Relaxed crystal structures

Ag2SO4 (Fddd), relaxed in r2SCANh:
{"group": "Fddd", "origin": 2, "cell": {"a": 5.638, "b": 10.807, "c": 12.544}, "sites": [["Ag", "16f", 0.125, 0.4297, 0.125], ["S", "8a", 0.125, 0.125, 0.125], ["O", "32h", 0.0245, 0.2948, 0.4432]]}

Rb3TlO3 (P21/c), relaxed in r2SCAN+rVV10:
{"group": "P2_1/c", "cell": {"a": 7.793, "b": 7.054, "c": 11.383, "beta": 93.37}, "sites": [["Rb", "4e", 0.0546, 0.1286, 0.1547], ["Rb", "4e", 0.3621, 0.187, 0.9266], ["Rb", "4e", 0.3687, 0.7027, 0.8092], ["Tl", "4e", 0.1656, 0.5943, 0.0702], ["O", "4e", 0.1083, 0.0362, 0.3933], ["O", "4e", 0.2606, 0.6311, 0.5373], ["O", "4e", 0.309, 0.0713, 0.6955]]}

DyNbO4 (I41/a), relaxed in r2SCAN+rVV10:
{"group": "I4_1/a", "origin": 2, "cell": {"a": 5.175, "c": 10.904}, "sites": [["Dy", "4a", 0, 0.25, 0.125], ["Nb", "4b", 0, 0.25, 0.625], ["O", "16f", 0.1797, -0.0004, 0.2844]]}

BaDy2O4 (Pnma), relaxed in r2SCAN+rVV10:
{"group": "Pnma", "cell": {"a": 10.354, "b": 3.444, "c": 12.059}, "sites": [["Ba", "4c", 0.2475, 0.25, 0.1491], ["Dy", "4c", 0.0752, 0.25, 0.3892], ["Dy", "4c", 0.0774, 0.25, 0.8906], ["O", "4c", 0.0701, 0.25, 0.5749], ["O", "4c", 0.2897, 0.25, 0.8401], ["O", "4c", 0.3833, 0.25, 0.5178], ["O", "4c", 0.4824, 0.25, 0.2826]]}
